Relaxed crystal structures

Mn24Co8Si32C (R3), no spin, relaxed in r2SCAN:
{"group": "R3", "cell": {"a": 12.632, "c": 15.336}, "sites": [["Mn", "9b", 0.0047, 0.3772, 0], ["Mn", "9b", 0.5087, 0.379, 0.001], ["Mn", "9b", 0.0072, 0.8805, 0.002], ["Mn", "9b", 0.5104, 0.8831, -0.0003], ["Mn", "9b", 0.0077, 0.3793, 0.5011], ["Mn", "9b", 0.5081, 0.3787, 0.5027], ["Mn", "9b", 0.0067, 0.8815, 0.4978], ["Mn", "9b", 0.5075, 0.8781, 0.5007], ["Co", "3a", 0, 0, 0.275], ["Co", "3a", 0, 0, 0.7602], ["Co", "9b", 0.4999, -0.0012, 0.259], ["Co", "9b", 0.4988, -0.003, 0.7595], ["Si", "3a", 0, 0, 0.1187], ["Si", "3a", 0, 0, 0.6145], ["Si", "9b", 0.5007, 0.0005, 0.113], ["Si", "9b", 0.4987, -0.0048, 0.6125], ["Si", "9b", 0.0505, 0.1958, 0.2155], ["Si", "9b", 0.5509, 0.1955, 0.2161], ["Si", "9b", 0.0516, 0.6958, 0.2164], ["Si", "9b", 0.5516, 0.6966, 0.2167], ["Si", "9b", 0.0513, 0.1951, 0.7165], ["Si", "9b", 0.5355, 0.1771, 0.7112], ["Si", "9b", 0.052, 0.6976, 0.7166], ["Si", "9b", 0.5516, 0.6976, 0.7163], ["C", "3a", 0, 0, 0.4201]]}

Mn3CoSi4 (R3), no spin, relaxed in r2SCAN:
{"group": "R3", "cell": {"a": 6.288, "c": 7.678}, "sites": [["Mn", "9b", 0.0154, 0.7591, 0], ["Co", "3a", 0, 0, 0.5181], ["Si", "3a", 0, 0, 0.2265], ["Si", "9b", 0.1019, 0.3917, 0.4299]]}
